Relaxed surfaces of SrBe3O4 (P-62c)

Miller indices refer to the conventional cell with roughly a = 4.6 Å, c = 8.9 Å. A slab's termination, or an adsorbate's site, needn't be the most stable one. Unless it was free, the lattice is the bulk crystal's, which may come from another functional.

A (0001) slab (12 Be, 16 O and 4 Sr atoms), relaxed in r2SCAN:
32
Lattice="4.587 0 0 0 7.9449 0 0 0 24.3174" pbc="T T F"
O 0.016 5.587 7.643
Sr 2.299 6.262 7.697
Be 0.013 5.28 9.175
Be 2.305 1.34 9.664
O 1.547 7.938 9.658
Be 4.584 7.935 9.814
Be 2.323 3.948 9.922
O 3.844 3.995 9.899
O 1.548 5.284 9.882
O 3.807 1.305 9.968
O 3.823 6.619 9.958
O 1.564 2.612 10.078
Be 4.56 2.673 10.511
Be 2.297 6.636 10.523
Sr 4.576 5.331 11.971
O 2.18 6.704 12.118
O 4.474 2.732 12.199
Sr 2.283 1.358 12.346
Be 0.003 2.664 13.795
Be 2.267 6.645 13.807
O 3.857 6.585 14.239
O 1.513 5.277 14.35
O 1.55 0.022 14.418
O 3.842 1.312 14.435
O 1.529 2.646 14.359
Be 0.03 7.92 14.395
Be 2.29 3.963 14.503
O 3.84 3.966 14.659
Be 0.012 5.312 14.653
Be 2.307 1.308 15.142
Sr 0.005 2.289 16.62
O 2.31 1.615 16.674

A (0001) slab with F added as an adsorbate (24 Be, 1 F, 32 O and 8 Sr atoms, net moment 1 μB), relaxed in r2SCAN with the first 36 atoms held:
65
Lattice="4.587 7.9449 0 -4.587 7.9449 0 0 0 24.3174" pbc="T T F"
O 0.016 5.587 6.393
Sr -2.288 6.262 6.447
Sr 2.299 6.262 6.447
O 0.016 13.532 6.393
Be 0.013 5.28 7.925
Be 0.013 13.225 7.925
O -3.04 7.938 8.408
O 1.547 7.938 8.408
Be -2.282 9.285 8.414
Be 2.305 9.285 8.414
O -0.743 3.995 8.649
O -3.039 5.284 8.632
O 1.548 5.284 8.632
Be -0.003 7.935 8.564
O -0.743 11.939 8.649
Be -0.003 15.88 8.564
Be -2.264 3.948 8.672
O -0.764 6.619 8.708
O -0.78 9.25 8.718
O 3.807 9.25 8.718
Be -2.264 11.893 8.672
O -0.764 14.564 8.708
O -3.023 10.557 8.828
O 1.564 10.557 8.828
Be -0.027 2.673 9.261
Be -2.29 6.636 9.273
Be 2.297 6.636 9.273
Be -0.027 10.618 9.261
Sr -0.011 5.331 10.721
Sr -0.011 13.276 10.721
O -0.113 2.732 10.949
O -2.407 6.704 10.868
O 2.18 6.704 10.868
O -0.113 10.677 10.949
Sr -2.304 9.303 11.096
Sr 2.283 9.303 11.096
Be -0.039 2.712 12.516
Be 2.223 6.638 12.543
Be -2.318 6.656 12.575
Be -0.045 10.618 12.559
O 1.475 5.286 12.976
O -0.764 6.607 13.03
O 3.816 6.617 13.012
O 1.495 2.671 13.106
O 1.457 13.24 13.074
O -0.809 3.976 13.197
Be 2.242 4.01 13.187
Be -0.018 7.92 13.182
Be 4.579 7.948 13.18
O -3.075 7.991 13.16
O 1.516 7.991 13.17
O -0.789 9.285 13.219
O 3.8 9.286 13.233
O 1.485 10.604 13.177
Be 2.262 11.946 13.188
O -0.789 11.93 13.389
Be -0.034 13.287 13.396
Be 0 5.327 13.661
Be 2.27 9.26 13.815
Be -2.366 9.275 13.869
F 0.134 5.115 15.243
Sr 0.038 2.705 15.301
O -2.377 9.632 15.415
O 2.185 9.679 15.39
Sr -0.198 10.353 15.356

A (0001) slab (24 Be, 32 O and 8 Sr atoms), relaxed in r2SCAN with the first 36 atoms held:
64
Lattice="4.587 7.9449 0 -4.587 7.9449 0 0 0 24.3174" pbc="T T F"
O 0.016 5.587 6.393
Sr -2.288 6.262 6.447
Sr 2.299 6.262 6.447
O 0.016 13.532 6.393
Be 0.013 5.28 7.925
Be 0.013 13.225 7.925
O -3.04 7.938 8.408
O 1.547 7.938 8.408
Be -2.282 9.285 8.414
Be 2.305 9.285 8.414
O -0.743 3.995 8.649
O -3.039 5.284 8.632
O 1.548 5.284 8.632
Be -0.003 7.935 8.564
O -0.743 11.939 8.649
Be -0.003 15.88 8.564
Be -2.264 3.948 8.672
O -0.764 6.619 8.708
O -0.78 9.25 8.718
O 3.807 9.25 8.718
Be -2.264 11.893 8.672
O -0.764 14.564 8.708
O -3.023 10.557 8.828
O 1.564 10.557 8.828
Be -0.027 2.673 9.261
Be -2.29 6.636 9.273
Be 2.297 6.636 9.273
Be -0.027 10.618 9.261
Sr -0.011 5.331 10.721
Sr -0.011 13.276 10.721
O -0.113 2.732 10.949
O -2.407 6.704 10.868
O 2.18 6.704 10.868
O -0.113 10.677 10.949
Sr -2.304 9.303 11.096
Sr 2.283 9.303 11.096
Be 0.004 2.665 12.544
Be 0.003 10.611 12.543
Be -2.321 6.65 12.556
Be 2.266 6.65 12.559
O -0.729 6.591 12.986
O -0.731 14.535 12.99
O 1.529 2.652 13.105
O 1.51 5.281 13.099
Be -4.558 7.926 13.15
Be 0.029 7.927 13.147
O 1.53 10.597 13.106
O 1.512 13.227 13.099
O -0.743 1.319 13.19
O -3.036 7.971 13.169
O 1.551 7.973 13.171
O -0.745 9.263 13.19
Be 2.289 3.967 13.251
Be 2.289 11.913 13.253
O -0.748 3.973 13.408
Be 0.01 5.317 13.401
O -0.748 11.917 13.406
Be 0.011 13.263 13.401
Be -2.284 9.26 13.895
Be 2.306 9.263 13.896
Sr 0.001 2.311 15.372
O -2.287 9.573 15.425
O 2.306 9.577 15.426
Sr 0 10.248 15.37

A (0001) slab (24 Be, 32 O and 8 Sr atoms), relaxed in HSE06+D4 with the first 36 atoms held:
64
Lattice="4.587 7.9449 0 -4.587 7.9449 0 0 0 24.3174" pbc="T T F"
O 0.016 5.587 6.393
Sr -2.288 6.262 6.447
Sr 2.299 6.262 6.447
O 0.016 13.532 6.393
Be 0.013 5.28 7.925
Be 0.013 13.225 7.925
O -3.04 7.938 8.408
O 1.547 7.938 8.408
Be -2.282 9.285 8.414
Be 2.305 9.285 8.414
O -0.743 3.995 8.649
O -3.039 5.284 8.632
O 1.548 5.284 8.632
Be -0.003 7.935 8.564
O -0.743 11.939 8.649
Be -0.003 15.88 8.564
Be -2.264 3.948 8.672
O -0.764 6.619 8.708
O -0.78 9.25 8.718
O 3.807 9.25 8.718
Be -2.264 11.893 8.672
O -0.764 14.564 8.708
O -3.023 10.557 8.828
O 1.564 10.557 8.828
Be -0.027 2.673 9.261
Be -2.29 6.636 9.273
Be 2.297 6.636 9.273
Be -0.027 10.618 9.261
Sr -0.011 5.331 10.721
Sr -0.011 13.276 10.721
O -0.113 2.732 10.949
O -2.407 6.704 10.868
O 2.18 6.704 10.868
O -0.113 10.677 10.949
Sr -2.304 9.303 11.096
Sr 2.283 9.303 11.096
Be 0.005 2.665 12.539
Be -2.321 6.648 12.539
Be 2.266 6.648 12.539
Be 0.005 10.61 12.539
O -0.729 6.588 12.972
O -0.729 14.533 12.972
O 1.51 5.28 13.084
Be -4.557 7.921 13.12
Be 0.03 7.921 13.12
O -3.04 7.972 13.143
O 1.547 7.972 13.143
O -3.052 10.596 13.094
O 1.535 10.596 13.094
O 1.51 13.225 13.084
O -0.743 1.31 13.179
Be 2.289 3.971 13.238
O -0.743 9.255 13.179
Be 2.289 11.916 13.238
O -0.749 3.971 13.395
Be 0.01 5.315 13.384
O -0.749 11.916 13.395
Be 0.01 13.259 13.384
Be -2.285 9.251 13.873
Be 2.302 9.251 13.873
Sr -0.007 2.226 15.38
O -2.29 9.536 15.409
O 2.297 9.536 15.409
Sr -0.007 10.17 15.38

A (0001) slab with F added as an adsorbate (24 Be, 1 F, 32 O and 8 Sr atoms, net moment 1 μB), relaxed in HSE06+D4 with the first 36 atoms held:
65
Lattice="4.587 7.9449 0 -4.587 7.9449 0 0 0 24.3174" pbc="T T F"
O 0.016 5.587 6.393
Sr -2.288 6.262 6.447
Sr 2.299 6.262 6.447
O 0.016 13.532 6.393
Be 0.013 5.28 7.925
Be 0.013 13.225 7.925
O -3.04 7.938 8.408
O 1.547 7.938 8.408
Be -2.282 9.285 8.414
Be 2.305 9.285 8.414
O -0.743 3.995 8.649
O -3.039 5.284 8.632
O 1.548 5.284 8.632
Be -0.003 7.935 8.564
O -0.743 11.939 8.649
Be -0.003 15.88 8.564
Be -2.264 3.948 8.672
O -0.764 6.619 8.708
O -0.78 9.25 8.718
O 3.807 9.25 8.718
Be -2.264 11.893 8.672
O -0.764 14.564 8.708
O -3.023 10.557 8.828
O 1.564 10.557 8.828
Be -0.027 2.673 9.261
Be -2.29 6.636 9.273
Be 2.297 6.636 9.273
Be -0.027 10.618 9.261
Sr -0.011 5.331 10.721
Sr -0.011 13.276 10.721
O -0.113 2.732 10.949
O -2.407 6.704 10.868
O 2.18 6.704 10.868
O -0.113 10.677 10.949
Sr -2.304 9.303 11.096
Sr 2.283 9.303 11.096
Be -0.042 2.711 12.5
Be 2.221 6.631 12.523
Be -0.048 10.613 12.547
Be -2.323 6.654 12.554
O 1.473 5.283 12.96
O -0.77 6.605 13.027
O 3.811 6.615 13.009
O 1.489 2.672 13.085
O -3.083 7.989 13.137
O 1.451 13.234 13.065
O -0.814 3.974 13.192
Be 2.237 4.008 13.163
Be -0.027 7.917 13.169
Be 4.575 7.943 13.165
O 1.507 7.986 13.157
O -0.793 9.28 13.21
O 3.791 9.279 13.222
O 1.486 10.602 13.204
Be 2.259 11.948 13.186
O -0.797 11.927 13.372
Be -0.039 13.284 13.381
Be 0.001 5.329 13.643
Be 2.267 9.243 13.773
Be -2.384 9.271 13.854
F 0.153 5.115 15.227
Sr 0.075 2.726 15.265
Sr -0.271 10.359 15.322
O -2.409 9.645 15.388
O 2.169 9.688 15.364
